Monoclinic Y4TeSSe4 from first principles

Y4TeSSe4 was derived from Sc2SSe2 (C2/m; itself a constructed crystal) by replacing Sc by Y, then replacing 50% of the S by Te in an ordered pattern.

HSE06: hybrid DFT (VASP), gave the structure
G0W0@r2SCAN: many-body GW (VASP), at the HSE06 geometry
r2SCAN: meta-GGA DFT (VASP), relaxed for itself

Computing times, on virtual CPUs of a shared AMD EPYC server
Method | k-points | One run
HSE06 (VASP) | 3×3×3 | not given
r2SCAN (VASP) | 5×5×4 | not given
GLLB-SC (GPAW) | 5×5×4 | 5.5 min on 4 CPUs
mBEEF (VASP) | 5×5×4 | not given
PBEsol0 (VASP) | 3×3×2 | not given
G0W0@r2SCAN (VASP) | 3×3×2 | not given
evGW@r2SCAN (VASP) | 2×2×2 | not given
One run is the wall time to compute the 10-atom cell from scratch, at fixed geometry with those k-points, plus any analysis of its bands, orbitals and charges, which differs between methods. Semilocal runs correct the energies, forces and stresses of HSE06 (VASP) for a coarse k-mesh, and a single run's time leaves them out.

The G0W0@r2SCAN k-mesh misses a band edge, which was reached by a step of 0.31 eV along the r2SCAN bands. Spin-orbit coupling is left out of the properties listed below, though the crystal holds Te. The formation energy's elemental references include the S8 molecule. The HSE06 k-mesh is coarse, which can put its gap about 0.05 eV off.

Property | HSE06 | G0W0@r2SCAN | r2SCAN
Band gap (eV) | 1.89 | 2.33 | 1.49
Formation energy (eV/atom) | −2.117 | n/a | −2.157
Volume per atom (Å³) | 29.18 | n/a | 29.35
Harmonic-mean electron mass (m_e) | n/a | n/a | 0.409

In HSE06 the gap is indirect; the valence edge is mainly Se p and Te p. evGW@r2SCAN tends to overestimate gaps. The self-consistent evGW@r2SCAN in the program VASP gives a band gap of 2.56 eV. Local-orbital LDA in the program SIESTA disagrees on the band gap, giving 0.75 eV. PBEsol in the program GPAW disagrees on the band gap, giving 0.89 eV.

At 0 K, the machine-learned potential PET-MAD-S 1.6 finds no imaginary vibration in a supercell of 80 atoms.

The crystal is monoclinic (Cm). Its primitive cell in extended XYZ format, in Å:
10
Lattice="3.5713 -6.1443 -0.0922 3.5713 6.1443 -0.0922 -2.3041 0 6.7092" pbc="T T T"
Te -0.028 0 4.817
S 4.616 0 1.38
Y 7.039 0 0.001
Y 2.585 0 3.226
Y 3.587 -2.074 -0.084
Y 3.587 2.074 -0.084
Se 1.307 2.015 1.597
Se 3.61 -1.975 5.009
Se 3.61 1.975 5.009
Se 1.307 -2.015 1.597